Relaxed point defects in LiInSiTeSe3 (P1)

Each is one defect in a periodic cell, named by the atoms that it adds and removes. Nearby atoms may have rearranged, and its site needn't be the most stable one. Unless it was free, the lattice is the bulk crystal's, which may come from another functional.

Te in place of one Li atom (In7Li6Se21Si7Te8, charge -1), loosely relaxed in r2SCAN+rVV10:
49
Lattice="-3.4399 -9.1405 5.1048 -9.4989 3.0499 5.1402 -5.9051 -0.08 -10.2527" pbc="T T T"
Te -6.539 -1.382 -9.407
Se -8.712 -1.226 -7.964
Se -7.257 -4.189 -6.622
Se -10.962 -1.737 -6.27
Li -9.119 -3.127 -5.259
In -5.865 0.123 -5.055
In -12.163 0.239 -5.03
Te -7.829 -7.437 -3.834
Se -10.651 -4.474 -3.637
Te -7.652 -1.433 -3.612
Se -10.439 1.623 -3.636
Te -13.609 -1.536 -3.49
Si -9.251 -5.896 -2.522
Si -15.14 0.144 -2.468
Si -9.14 0.192 -2.427
Si -2.982 0.172 -2.386
Se -4.498 -1.268 -1.459
Se -10.65 -7.33 -1.417
Se -14.058 -4.492 -1.38
Se -7.818 -4.547 -1.371
Se -10.582 -1.206 -1.346
Se -7.711 1.531 -1.263
Se -13.817 1.533 -1.221
Li -6.341 -6.18 -0.116
Li -12.498 -6.085 -0.147
In -9.242 -2.912 0.092
In -15.476 -2.822 0.062
Li -12.343 -0.024 0.096
Li -6.149 -0.026 0.052
In -3.242 -2.79 0.274
Se -7.733 -7.536 1.509
Te -4.912 -4.596 1.615
Te -11.023 -4.434 1.558
Se -7.675 -1.464 1.587
Se -13.883 -1.407 1.567
Te -10.847 1.632 1.671
Si -6.453 -2.992 2.758
Si -12.585 -2.861 2.752
Se -14.029 -4.356 3.713
Se -4.987 -7.707 3.923
Se -7.888 -4.363 3.868
Se -7.623 2.034 3.882
Se -11.261 -1.491 3.98
Li -9.521 -2.906 5.199
In -6.357 -5.972 5.273
In -12.606 -5.926 5.25
Se -11.016 -4.389 6.638
Te -8.123 -7.473 6.819
Si -9.642 -5.775 7.82

Te in place of one Li atom (In7Li6Se21Si7Te8, charge -3), loosely relaxed in r2SCAN+rVV10:
49
Lattice="-3.4399 -9.1405 5.1048 -9.4989 3.0499 5.1402 -5.9051 -0.08 -10.2527" pbc="T T T"
Se -8.013 -1.202 -7.405
Se -7.409 -4.414 -6.628
Se -11.095 -1.528 -6.349
Li -9.023 -2.802 -5.501
In -5.854 0.235 -5.144
In -12.333 0.148 -4.786
Te -7.955 -7.552 -3.854
Se -10.546 -4.367 -3.767
Se -10.362 1.5 -3.667
Te -7.478 -1.401 -3.555
Te -13.587 -1.528 -3.04
Si -9.197 -5.801 -2.599
Si -15.677 0.33 -2.516
Si -9.046 0.155 -2.402
Si -2.993 0.237 -2.383
Se -13.949 -4.556 -1.458
Se -10.613 -7.105 -1.394
Se -7.749 -4.499 -1.4
Se -14.043 1.534 -1.382
Se -10.503 -1.228 -1.34
Se -4.482 -1.131 -1.289
Se -7.7 1.54 -1.203
Li -12.564 -6.16 -0.157
Li -6.172 -6.121 -0.154
Li -12.615 -0.217 -0.237
In -15.556 -3.027 -0.065
In -9.29 -3.005 0.116
Li -6.269 -0.015 0.165
In -3.094 -2.217 0.659
Se -13.974 -1.64 1.444
Se -7.674 -7.454 1.46
Te -11.075 -4.609 1.486
Te -4.906 -4.24 1.521
Se -7.892 -1.423 1.635
Te -11.047 1.563 1.588
Si -12.779 -3.166 2.683
Si -6.551 -2.861 2.807
Se -14.244 -4.691 3.609
Se -4.928 -7.683 3.871
Se -7.941 -4.268 3.919
Se -7.488 2.122 3.98
Se -11.746 -1.918 4.136
In -6.285 -5.878 5.179
Te -9.943 0.507 5.228
In -12.678 -5.97 5.3
Li -9.526 -2.539 5.275
Se -10.866 -4.529 6.536
Te -7.955 -7.533 6.714
Si -9.498 -5.891 7.776

Te in place of one Li atom (In7Li6Se21Si7Te8, charge +2, atomic moments summing to 0.6 μB), loosely relaxed in r2SCAN+rVV10:
49
Lattice="-3.4399 -9.1405 5.1048 -9.4989 3.0499 5.1402 -5.9051 -0.08 -10.2527" pbc="T T T"
Se -7.841 -1.398 -8.289
Si -6.23 -2.761 -7.296
Se -7.502 -4.417 -6.467
Se -10.791 -1.743 -6.336
In -11.924 0.172 -5.071
Li -9.17 -3.17 -4.989
In -5.915 0.162 -4.802
Te -14.489 -0.686 -4.163
Te -7.749 -7.661 -3.51
Se -10.641 -4.568 -3.503
Se -10.557 1.645 -3.514
Te -7.665 -1.452 -3.427
Si -9.315 -6.012 -2.353
Si -2.928 0.098 -2.355
Si -9.237 0.162 -2.347
Se -14.056 -4.473 -1.409
Se -10.718 -1.264 -1.353
Se -7.856 -4.633 -1.294
Se -4.413 -1.251 -1.285
Se -7.782 1.537 -1.265
Se -10.733 -7.4 -1.243
Se -14.101 1.51 -1.199
Li -6.332 -6.159 0.014
Li -12.564 -6.065 -0.045
Li -12.517 -0.102 0.024
Li -6.234 -0.012 0.026
In -15.548 -2.976 0.127
In -9.319 -2.945 0.106
In -3.201 -2.985 0.214
Te -11.06 -4.455 1.642
Se -7.668 -1.512 1.554
Se -14.042 -1.437 1.561
Te -10.894 1.571 1.579
Se -7.686 -7.537 1.676
Te -4.826 -4.608 1.698
Si -12.69 -2.864 2.707
Si -6.384 -2.953 2.755
Se -7.373 1.672 3.385
Se -7.785 -4.369 3.84
Se -14.096 -4.324 3.763
Se -11.262 -1.484 3.825
Se -4.823 -7.725 3.875
Li -9.689 -3.128 4.932
Te -9.57 2.102 5.064
In -12.638 -5.909 5.226
In -6.252 -5.935 5.252
Te -8.03 -7.483 6.647
Se -11.037 -4.384 6.643
Si -9.528 -5.742 7.653

Te in place of one Li atom (In7Li6Se21Si7Te8, charge -2, atomic moments summing to 0.6 μB), loosely relaxed in r2SCAN+rVV10:
49
Lattice="-3.4399 -9.1405 5.1048 -9.4989 3.0499 5.1402 -5.9051 -0.08 -10.2527" pbc="T T T"
Se -8.121 -1.034 -7.563
Si -6.384 -2.46 -7.439
Se -7.384 -4.34 -6.579
Li -9.093 -2.799 -5.505
In -12.196 0.153 -4.953
In -5.866 0.247 -5.03
Te -7.945 -7.544 -3.829
Se -10.578 -4.39 -3.744
Se -10.415 1.563 -3.656
Te -7.566 -1.4 -3.551
Te -13.509 -1.677 -3.381
Si -9.204 -5.807 -2.574
Si -9.128 0.176 -2.405
Si -2.951 0.18 -2.322
Se -13.968 -4.456 -1.463
Se -7.779 -4.474 -1.392
Se -10.635 -1.209 -1.381
Se -10.6 -7.105 -1.325
Se -4.434 -1.215 -1.268
Se -14.06 1.525 -1.293
Se -7.738 1.506 -1.193
Li -12.597 -6.114 -0.18
Li -6.257 -6.132 -0.128
In -15.554 -2.984 0.007
Li -12.54 -0.094 -0.026
In -9.374 -2.986 0.063
Li -6.239 -0.055 0.158
In -3.01 -2.503 0.537
Se -7.653 -7.511 1.539
Te -11.125 -4.577 1.499
Te -4.894 -4.363 1.533
Se -14.001 -1.558 1.501
Se -7.916 -1.463 1.579
Te -10.953 1.549 1.665
Si -12.76 -3.071 2.693
Si -6.579 -2.93 2.711
Se -14.192 -4.587 3.669
Se -5.173 -1.497 3.725
Se -7.926 -4.408 3.781
Se -4.886 -7.76 3.95
Se -11.588 -1.769 4.032
Se -7.462 2.166 3.963
Li -9.512 -2.845 5.106
In -6.255 -5.907 5.156
In -12.661 -5.956 5.312
Te -9.668 0.369 5.514
Se -10.919 -4.45 6.563
Te -7.997 -7.469 6.695
Si -9.51 -5.806 7.756

Te in place of one Li atom (In7Li6Se21Si7Te8, charge -4, atomic moments summing to 0.6 μB), loosely relaxed in r2SCAN+rVV10:
49
Lattice="-3.4399 -9.1405 5.1048 -9.4989 3.0499 5.1402 -5.9051 -0.08 -10.2527" pbc="T T T"
Se -7.792 -1.159 -7.296
Se -7.394 -4.396 -6.582
Se -11.079 -1.475 -6.389
Li -8.984 -2.714 -5.493
In -6.061 0.046 -5.345
In -12.476 0.084 -4.775
Te -8.045 -7.576 -3.834
Se -10.538 -4.342 -3.844
Se -10.427 1.433 -3.663
Te -7.511 -1.464 -3.419
Te -13.56 -1.682 -2.945
Si -9.255 -5.78 -2.603
Si -3.056 0.217 -2.451
Si -15.522 0.253 -2.471
Si -9.087 0.138 -2.377
Se -13.935 -4.606 -1.388
Se -7.77 -4.517 -1.397
Se -13.878 1.48 -1.37
Se -10.674 -6.957 -1.315
Se -10.531 -1.225 -1.268
Se -4.445 -1.2 -1.328
Se -7.721 1.557 -1.231
Li -6.309 -6.179 -0.085
In -15.61 -3.093 -0.058
Li -12.596 -0.257 -0.125
Li -12.606 -6.149 -0.006
Li -6.227 -0.028 0.047
In -9.282 -3.012 0.131
In -3.01 -2.32 0.676
Se -7.813 -7.6 1.353
Te -4.983 -4.319 1.539
Se -14.063 -1.644 1.463
Te -11.106 -4.54 1.564
Se -7.847 -1.398 1.572
Te -11.005 1.57 1.597
Si -12.796 -3.066 2.74
Si -6.528 -2.832 2.778
Se -14.222 -4.615 3.677
Se -4.968 -7.668 3.758
Se -7.961 -4.163 3.927
Se -7.421 2.134 3.867
Se -11.694 -1.746 4.092
In -6.276 -5.833 5.066
In -12.654 -5.958 5.315
Li -9.513 -2.436 5.292
Te -9.742 0.568 5.261
Se -10.812 -4.474 6.466
Te -7.932 -7.498 6.592
Si -9.449 -5.861 7.693

Te in place of one Si atom (In7Li7Se21Si6Te8, charge +2), relaxed in r2SCAN+rVV10:
49
Lattice="-3.4399 -9.1405 5.1048 -9.4989 3.0499 5.1402 -5.9051 -0.08 -10.2527" pbc="T T T"
Li -5.925 -0.144 -10.197
Se -7.392 -1.378 -8.509
Se -7.45 -4.281 -6.383
Se -10.937 -1.56 -6.44
Li -9.335 -3.048 -5.226
In -12.257 0.117 -4.934
In -5.773 0.089 -4.774
Te -7.772 -1.378 -3.655
Se -10.649 -4.483 -3.582
Se -10.619 1.62 -3.558
Te -7.773 -7.629 -3.521
Te -13.974 -1.41 -3.411
Si -9.112 -5.772 -2.546
Si -9.247 0.198 -2.402
Si -15.519 0.204 -2.288
Si -2.96 0.185 -2.264
Se -7.565 -4.462 -1.562
Se -14.17 -4.562 -1.361
Se -10.648 -1.29 -1.375
Se -7.776 1.518 -1.265
Se -4.471 -1.197 -1.238
Se -14.004 1.557 -1.235
Se -10.427 -6.948 -0.958
Li -13.003 -6.648 -0.598
In -9.155 -3.018 -0.104
Li -12.428 -0.039 -0.052
Li -6.332 -6.095 0.008
In -15.584 -2.972 0.105
Li -6.303 -0.034 0.173
In -3.153 -2.759 0.364
Te -10.815 -5.107 0.888
Se -13.997 -1.378 1.548
Se -7.864 -1.542 1.596
Se -7.709 -7.486 1.696
Te -4.82 -4.492 1.71
Te -10.991 1.565 1.709
Te -12.374 -2.946 2.689
Si -6.468 -2.913 2.778
Se -14.088 -4.432 3.817
Se -7.729 1.832 3.822
Se -4.934 -7.597 3.918
Se -7.871 -4.334 3.881
Se -11.045 -1.329 4.11
In -12.657 -6.075 5.345
In -6.395 -5.942 5.313
Li -9.525 -3.05 5.316
Se -11.116 -4.48 6.692
Te -8.094 -7.5 6.873
Si -9.754 -5.872 7.866

Te in place of one Si atom (In7Li7Se21Si6Te8, charge +1, atomic moments summing to 0.6 μB), loosely relaxed in r2SCAN+rVV10:
49
Lattice="-3.4399 -9.1405 5.1048 -9.4989 3.0499 5.1402 -5.9051 -0.08 -10.2527" pbc="T T T"
Li -5.919 -0.143 -10.182
Se -7.353 -1.38 -8.487
Se -10.845 -1.575 -6.454
Se -7.413 -4.271 -6.385
Li -9.286 -3.073 -5.155
In -12.247 0.096 -5.001
In -5.819 0.118 -4.82
Se -10.548 1.561 -3.669
Te -7.688 -1.444 -3.574
Te -7.827 -7.576 -3.503
Se -10.675 -4.485 -3.531
Te -13.918 -1.409 -3.4
Si -9.207 -5.808 -2.409
Si -9.219 0.164 -2.427
Si -15.465 0.214 -2.278
Si -2.959 0.169 -2.262
Se -14.244 -4.555 -1.378
Se -7.67 -4.491 -1.4
Se -10.646 -1.259 -1.354
Se -7.79 1.524 -1.294
Se -4.398 -1.237 -1.187
Se -13.963 1.567 -1.215
Se -10.507 -6.954 -0.875
Li -13.015 -6.656 -0.719
Li -6.317 -6.208 0.016
In -9.237 -2.979 0.036
Li -12.451 -0.073 0.021
Li -6.276 -0.029 0.084
In -15.578 -2.944 0.17
In -2.96 -2.84 0.291
Te -11.105 -4.809 1.093
Te -4.74 -4.511 1.628
Se -7.757 -1.507 1.587
Se -14.02 -1.38 1.611
Se -7.737 -7.514 1.724
Te -10.971 1.556 1.729
Si -6.36 -2.911 2.724
Te -12.476 -2.97 2.909
Se -14.357 -4.694 3.695
Se -7.791 -4.298 3.837
Se -7.747 1.838 3.785
Se -4.923 -7.608 3.914
Se -10.794 -1.168 3.937
In -12.764 -6.068 5.246
Li -9.517 -2.975 5.241
In -6.364 -5.927 5.296
Se -11.15 -4.472 6.566
Te -8.137 -7.462 6.805
Si -9.809 -5.842 7.8

Te in place of one In atom (In6Li7Se21Si7Te8, charge +1), relaxed in r2SCAN+rVV10:
49
Lattice="-3.4399 -9.1405 5.1048 -9.4989 3.0499 5.1402 -5.9051 -0.08 -10.2527" pbc="T T T"
Se -7.334 -1.395 -8.756
Se -7.617 -4.159 -6.518
Se -10.811 -1.554 -6.365
Li -9.321 -3.009 -5.006
In -12.219 0.049 -4.883
In -5.93 0.143 -4.938
Te -7.665 -7.426 -3.638
Se -10.717 -4.515 -3.557
Te -7.679 -1.431 -3.492
Se -10.608 1.563 -3.509
Te -14.003 -1.5 -3.388
Si -9.304 -5.863 -2.413
Si -15.545 0.228 -2.414
Si -2.997 0.189 -2.395
Si -9.253 0.151 -2.343
Se -10.668 -7.419 -1.469
Se -4.433 -1.249 -1.353
Se -14.126 -4.935 -1.27
Se -7.859 -4.556 -1.27
Se -10.683 -1.28 -1.293
Se -14.056 1.545 -1.297
Se -7.793 1.533 -1.279
Te -15.384 -2.766 -0.043
Li -6.269 -0.071 -0.043
Li -12.506 -0.032 0.007
Li -12.454 -6.316 0.052
Li -6.313 -6.103 0.058
In -3.043 -2.861 0.138
In -9.288 -2.905 0.189
Se -7.797 -7.505 1.586
Te -11.076 -4.461 1.606
Te -4.77 -4.43 1.626
Se -7.684 -1.429 1.591
Te -10.97 1.611 1.609
Se -13.936 -1.324 1.82
Si -12.558 -2.863 2.837
Si -6.34 -2.845 2.77
Se -4.983 -7.57 3.789
Se -7.784 -4.269 3.816
Se -7.745 1.652 3.805
Se -14.021 -4.274 3.857
Se -11.082 -1.518 3.919
Li -9.577 -3.123 5.216
In -12.651 -5.973 5.276
In -6.411 -5.949 5.257
Te -8.103 -7.618 6.689
Se -11.017 -4.576 6.752
Si -9.73 -6.103 7.844
Li -12.886 -6.073 10.125

Li in place of one Se atom (In7Li8Se20Si7Te7, charge +1), loosely relaxed in r2SCAN+rVV10:
49
Lattice="-3.4399 -9.1405 5.1048 -9.4989 3.0499 5.1402 -5.9051 -0.08 -10.2527" pbc="T T T"
Se -7.19 -1.296 -8.721
Se -7.476 -4.313 -6.65
Se -10.719 -1.555 -6.478
Li -9.223 -3.167 -5.173
In -12.112 0.123 -5.019
In -5.82 -0.044 -4.928
Te -13.976 -1.454 -3.758
Te -7.644 -7.529 -3.46
Se -10.584 -4.6 -3.523
Te -7.702 -1.562 -3.522
Se -10.514 1.523 -3.506
Si -15.475 0.142 -2.529
Si -9.312 -6.048 -2.301
Si -9.213 0.078 -2.309
Si -2.678 -0.145 -2.16
Li -6.177 -3.327 -1.836
Se -10.7 -1.379 -1.36
Se -14.007 -4.488 -1.3
Se -13.972 1.398 -1.333
Se -10.701 -7.47 -1.187
Se -7.741 1.435 -1.227
Se -8.008 -4.814 -0.853
In -2.897 -2.081 -0.336
Li -18.569 -6.089 -0.035
Li -12.544 -6.143 0.036
In -15.605 -2.872 0.023
Li -12.417 -0.078 0.008
In -9.443 -2.924 0.318
Te -4.944 -3.654 0.777
Li -6.299 -6.232 0.868
Li -7.082 0.663 1.113
Te -10.713 1.523 1.493
Se -14.037 -1.358 1.561
Te -11.229 -4.42 1.822
Se -7.788 -8.021 1.997
Se -8.115 -1.423 2.022
Si -6.329 -2.703 2.62
Si -12.755 -2.734 2.909
Se -7.44 -4.506 3.496
Se -4.661 -7.615 3.601
Se -7.453 1.921 3.644
Se -14.177 -4.142 4.028
Se -11.331 -1.359 3.974
Li -9.423 -3.065 4.502
In -6.092 -6.045 5.136
In -12.566 -5.827 5.168
Se -10.731 -4.422 6.421
Te -7.895 -7.495 6.665
Si -9.426 -5.779 7.71

Li in place of one Se atom (In7Li8Se20Si7Te7, charge +3), loosely relaxed in r2SCAN+rVV10:
49
Lattice="-3.4399 -9.1405 5.1048 -9.4989 3.0499 5.1402 -5.9051 -0.08 -10.2527" pbc="T T T"
Se -7.214 -1.398 -8.726
Se -7.361 -4.182 -6.598
Se -10.757 -1.545 -6.515
Li -9.257 -3.098 -5.169
In -12.071 0.13 -4.972
In -5.872 0.095 -4.985
Te -7.804 -7.56 -3.597
Te -7.696 -1.467 -3.568
Te -13.891 -1.411 -3.598
Se -10.62 -4.469 -3.523
Se -10.522 1.575 -3.475
Si -9.358 -5.989 -2.391
Si -15.278 0.315 -2.436
Si -9.241 0.106 -2.306
Li -6.18 -3.258 -2.034
Se -13.965 -4.53 -1.369
Se -10.748 -7.424 -1.294
Se -10.721 -1.317 -1.318
Se -7.729 1.423 -1.218
Se -13.835 1.563 -1.215
Se -8.028 -4.743 -0.989
Li -12.561 -6.154 0.028
In -15.551 -3.032 0.025
Li -12.438 -0.078 0.104
In -9.484 -2.934 0.297
Li -6.4 -5.989 0.608
Te -5.186 -3.467 0.666
Li -6.737 0.361 0.831
In -2.534 -3.568 1.096
Se -14.017 -1.494 1.582
Te -10.858 1.627 1.75
Te -11.215 -4.503 1.789
Se -8.171 -1.339 1.925
Se -7.903 -7.718 2.002
Si -5.878 -8.494 2.349
Si -6.465 -2.638 2.677
Si -12.757 -2.899 2.944
Se -4.547 -7.197 3.552
Se -7.613 -4.375 3.584
Se -7.433 1.839 3.657
Se -11.247 -1.513 3.982
Se -14.179 -4.256 4.106
Li -9.443 -3.105 4.829
In -12.501 -5.922 5.223
In -6.199 -5.838 5.173
Te -7.831 -7.513 6.637
Se -10.793 -4.485 6.557
Si -9.414 -5.877 7.738
Li -12.833 -6.108 9.961

Li in place of one Se atom (In7Li8Se20Si7Te7, charge -1), relaxed in r2SCAN+rVV10:
49
Lattice="-3.4399 -9.1405 5.1048 -9.4989 3.0499 5.1402 -5.9051 -0.08 -10.2527" pbc="T T T"
Se -7.249 -1.338 -8.647
Se -7.516 -4.389 -6.723
Se -10.795 -1.62 -6.418
Li -9.211 -3.224 -5.281
In -5.942 0.119 -5.055
In -12.175 0.072 -4.958
Te -7.677 -7.456 -3.716
Te -7.701 -1.508 -3.651
Se -10.638 -4.564 -3.642
Se -10.487 1.553 -3.629
Te -13.865 -1.457 -3.412
Si -9.243 -5.997 -2.515
Li -5.388 -3.681 -2.515
Si -3.001 0.027 -2.436
Si -15.534 0.143 -2.387
Si -9.203 0.114 -2.423
Se -10.624 -1.3 -1.35
Se -10.714 -7.268 -1.315
Se -14.252 -4.643 -1.269
Se -7.817 -4.641 -1.281
Se -4.372 -1.438 -1.279
Se -7.751 1.463 -1.321
Se -14.036 1.378 -1.162
Li -6.377 -6.314 0.01
Li -18.704 -6.15 -0.039
Li -12.552 -5.988 -0.034
Li -12.694 -0.451 0.04
Li -6.182 -0.077 -0.024
In -9.266 -2.961 0.155
In -15.22 -2.471 0.246
In -2.85 -2.938 0.338
Te -4.869 -4.468 1.515
Se -7.674 -1.438 1.547
Te -11.021 1.495 1.462
Se -7.835 -7.64 1.629
Te -11.219 -4.198 1.611
Si -6.36 -2.876 2.731
Si -12.654 -2.392 2.844
Se -5.002 -7.738 3.774
Se -7.789 -4.307 3.8
Se -13.953 -4.159 3.801
Se -7.694 1.696 3.769
Se -10.899 -1.51 4.13
In -12.69 -5.978 5.14
In -6.361 -5.991 5.215
Li -9.493 -3.164 5.365
Te -8.107 -7.55 6.696
Se -11.09 -4.611 6.687
Si -9.694 -5.966 7.873

Li in place of one Se atom (In7Li8Se20Si7Te7, charge -3), relaxed in r2SCAN+rVV10:
49
Lattice="-3.4399 -9.1405 5.1048 -9.4989 3.0499 5.1402 -5.9051 -0.08 -10.2527" pbc="T T T"
Se -7.32 -1.475 -8.637
Se -7.407 -4.45 -6.507
Se -10.864 -1.637 -6.351
Li -9.309 -3.349 -5.336
In -5.896 0.035 -5.038
Li -15.255 2.946 -5.037
In -12.254 0.091 -4.926
Te -7.595 -7.432 -3.704
Te -7.767 -1.588 -3.74
Se -10.663 -4.667 -3.607
Se -10.466 1.436 -3.564
Te -13.908 -1.524 -3.418
Si -9.247 -6.101 -2.492
Si -2.972 -0.025 -2.461
Si -15.557 0.073 -2.353
Li -5.972 -3.331 -2.285
Si -9.206 -0.034 -2.33
Se -10.699 -1.486 -1.393
Se -10.724 -7.422 -1.339
Se -14.215 -4.847 -1.186
Se -4.372 -1.426 -1.245
Se -14.007 1.324 -1.189
Se -7.964 -4.729 -1.148
Se -7.893 1.244 -1.097
Li -6.228 -6.297 0.02
Li -6.156 -0.131 -0.007
Li -12.479 -6.125 0.052
Li -12.433 -0.324 0.133
In -2.921 -3.113 0.241
In -9.442 -3.1 0.261
In -14.776 -2.463 0.268
Te -10.932 1.677 1.363
Se -7.622 -1.625 1.48
Se -7.82 -7.659 1.614
Te -4.729 -4.592 1.828
Te -11.208 -4.428 1.888
Si -12.182 -1.953 2.237
Si -6.356 -2.972 2.804
Se -14.121 -2.322 3.403
Se -7.741 1.672 3.749
Se -5.011 -7.79 3.825
Se -7.803 -4.366 3.88
Se -10.666 -1.271 3.986
In -12.959 -5.508 4.495
In -6.397 -6.099 5.269
Li -9.613 -3.135 5.276
Se -11.035 -4.705 6.558
Te -8.127 -7.661 6.727
Si -9.715 -5.994 7.827

Li in place of one Se atom (In7Li8Se20Si7Te7, charge +2, atomic moments summing to 0.5 μB), loosely relaxed in r2SCAN+rVV10:
49
Lattice="-3.4399 -9.1405 5.1048 -9.4989 3.0499 5.1402 -5.9051 -0.08 -10.2527" pbc="T T T"
Se -7.21 -1.43 -8.744
Se -7.355 -4.205 -6.593
Se -10.756 -1.541 -6.455
Li -9.263 -3.133 -5.131
In -12.089 0.148 -4.956
In -5.835 0.177 -4.884
Te -7.828 -7.581 -3.589
Te -7.68 -1.477 -3.562
Se -10.674 -4.492 -3.503
Te -13.882 -1.402 -3.546
Se -10.493 1.561 -3.492
Si -9.372 -5.987 -2.398
Si -15.278 0.329 -2.405
Si -9.225 0.099 -2.297
Li -6.144 -3.289 -2.071
Se -13.975 -4.558 -1.385
Se -10.743 -7.432 -1.292
Se -10.735 -1.282 -1.301
Se -7.749 1.465 -1.246
Se -8.031 -4.698 -1.054
Se -13.867 1.574 -1.15
Li -12.545 -6.158 0.005
In -15.549 -3.062 0.037
Li -12.362 0.017 0.193
In -9.452 -2.897 0.281
Li -6.527 -6.089 0.495
Li -6.518 0.157 0.504
Te -5.207 -3.569 0.71
In -2.497 -3.63 1.094
Se -13.973 -1.523 1.564
Te -11.158 -4.512 1.734
Se -8.061 -1.282 1.837
Te -10.873 1.659 1.93
Si -5.792 -8.228 2.017
Se -8.001 -7.733 2.163
Si -6.455 -2.636 2.718
Si -12.705 -2.942 2.921
Se -4.564 -7.051 3.544
Se -7.673 -4.296 3.659
Se -7.468 1.868 3.74
Se -11.208 -1.531 3.955
Se -14.132 -4.276 4.065
Li -9.455 -3.08 4.964
In -6.231 -5.869 5.15
In -12.601 -6.036 5.317
Se -10.835 -4.534 6.55
Te -7.873 -7.524 6.66
Si -9.467 -5.899 7.752
Li -12.961 -6.041 9.871

Li in place of one Se atom (In7Li8Se20Si7Te7, charge -2, atomic moments summing to 0.6 μB), relaxed in r2SCAN+rVV10:
49
Lattice="-3.4399 -9.1405 5.1048 -9.4989 3.0499 5.1402 -5.9051 -0.08 -10.2527" pbc="T T T"
Se -7.29 -1.522 -8.549
Se -7.332 -4.458 -6.362
Se -10.83 -1.677 -6.417
Li -9.285 -3.32 -5.295
Li -15.32 2.861 -5.067
In -12.229 0.022 -4.955
In -5.862 0.026 -5.039
Te -7.768 -1.539 -3.721
Te -7.692 -7.578 -3.627
Se -10.653 -4.661 -3.609
Se -10.529 1.433 -3.551
Te -13.931 -1.586 -3.481
Si -9.296 -6.105 -2.461
Si -2.934 -0.006 -2.462
Si -15.472 0.022 -2.312
Si -9.201 0.026 -2.325
Li -6.054 -3.143 -2.146
Se -10.666 -1.457 -1.39
Se -10.746 -7.446 -1.313
Se -14.098 -4.813 -1.182
Se -4.372 -1.314 -1.185
Se -13.949 1.298 -1.173
Se -7.881 1.37 -1.16
Se -8 -4.76 -1.127
Li -6.157 -6.344 -0.103
Li -6.214 -0.019 0.029
Li -12.464 -6.176 0.142
Li -12.339 -0.261 0.109
In -2.904 -3.004 0.238
In -9.467 -3.108 0.264
In -15.06 -2.783 0.376
Se -7.605 -1.65 1.432
Se -7.735 -7.656 1.541
Te -10.867 1.627 1.462
Te -4.675 -4.614 1.706
Te -11.237 -4.391 1.925
Si -12.238 -1.943 2.114
Si -6.321 -3.01 2.726
Se -14.329 -2.273 3.061
Se -4.974 -7.773 3.824
Se -7.767 -4.395 3.809
Se -7.683 1.698 3.776
Se -10.815 -1.307 3.927
In -12.971 -5.481 4.692
Li -9.641 -3.17 5.143
In -6.378 -6.092 5.251
Se -10.996 -4.636 6.636
Te -8.104 -7.616 6.756
Si -9.674 -5.955 7.866

Li in place of one Te atom (In7Li8Se21Si7Te6, charge +1), relaxed in r2SCAN+rVV10:
49
Lattice="-3.4399 -9.1405 5.1048 -9.4989 3.0499 5.1402 -5.9051 -0.08 -10.2527" pbc="T T T"
Se -7.314 -1.55 -8.752
Se -10.827 -1.509 -6.607
Se -7.456 -4.214 -6.477
Li -9.205 -2.854 -5.288
In -5.842 0.257 -5.138
In -12.197 -0.025 -4.99
In -6.789 -5.765 -4.463
Se -10.318 1.465 -3.86
Se -10.51 -4.288 -3.626
Te -7.547 -1.357 -3.645
Te -13.908 -1.582 -3.448
Si -8.882 -5.661 -2.742
Si -15.424 0.131 -2.424
Si -9.108 0.157 -2.39
Si -3.127 0.29 -2.282
Se -10.245 -7.321 -1.902
Se -10.639 -1.17 -1.362
Se -13.912 1.559 -1.397
Se -7.72 -4.386 -1.255
Se -4.536 -1.12 -1.171
Se -7.763 1.573 -1.2
Li -12.46 -6.123 -0.694
Se -14.953 -4.779 -0.356
Li -12.57 -0.106 0.039
Li -6.34 -6.058 0.066
In -9.366 -2.914 0.125
In -3.134 -2.927 0.124
Li -6.163 0.16 0.384
Te -11.205 -4.526 1.421
Se -7.854 -7.427 1.589
Se -14.122 -1.467 1.619
Se -7.771 -1.463 1.569
Te -4.792 -4.511 1.672
Te -11.099 1.672 1.733
Li -15.451 -6.002 2.102
Si -12.743 -2.935 2.651
Si -6.403 -2.879 2.699
Se -7.807 1.557 3.714
Se -14.157 -4.379 3.808
Se -11.279 -1.625 3.81
Se -5.083 -7.524 3.944
Se -7.819 -4.245 3.851
Li -9.859 2.6 4.638
Li -9.678 -3.068 5.192
In -12.697 -5.99 5.352
In -6.33 -5.719 5.382
Se -11.199 -4.418 6.843
Te -8.025 -7.126 7.117
Si -9.963 -5.837 8.135

Li in place of one Te atom (In7Li8Se21Si7Te6, charge +3), loosely relaxed in r2SCAN+rVV10:
49
Lattice="-3.4399 -9.1405 5.1048 -9.4989 3.0499 5.1402 -5.9051 -0.08 -10.2527" pbc="T T T"
Se -7.403 -4.16 -6.447
Se -10.662 -1.804 -6.321
In -12.014 -0.098 -4.951
In -5.883 0.186 -4.929
Li -9.255 -3.259 -4.756
Se -10.347 1.496 -3.738
Te -14.057 -1.475 -3.476
Te -7.587 -1.439 -3.484
Se -11.202 -4.221 -3.237
Si -15.582 0.323 -2.473
Si -9.07 0.199 -2.324
Si -3.035 0.347 -2.309
Se -10.556 -7.531 -1.727
Si -10.034 -5.386 -1.721
Se -8.017 -4.535 -1.359
Se -14.004 1.664 -1.422
Se -4.451 -1.165 -1.347
Se -10.595 -1.075 -1.225
Se -7.687 1.646 -1.248
In -14.77 -2.484 -0.813
Li -12.741 -6.425 -0.712
Se -14.939 -4.985 -0.407
Li -6.34 -6.066 -0.069
In -3.105 -2.952 0.018
Li -6.163 0.049 0.099
Li -12.427 0.202 0.09
In -9.173 -2.7 0.234
Te -11.016 -4.537 1.245
Se -13.923 -1.428 1.383
Se -1.512 -1.341 1.387
Se -7.798 -7.398 1.559
Te -4.747 -4.556 1.566
Se -7.54 -1.407 1.689
Te -10.928 1.784 1.749
Li -15.565 -5.934 2.187
Si -12.599 -2.928 2.483
Si -6.278 -2.973 2.773
Se -14.041 -4.304 3.673
Se -11.165 -1.643 3.703
Se -7.837 -4.289 3.799
Se -7.782 1.426 3.87
Se -5.064 -7.421 3.963
Li -9.778 2.724 4.61
Li -9.701 -3.16 5.154
In -12.628 -5.897 5.267
In -6.557 -5.862 5.416
Se -11.122 -4.486 6.898
Te -8.164 -7.458 6.998
Si -9.954 -6.053 8.058
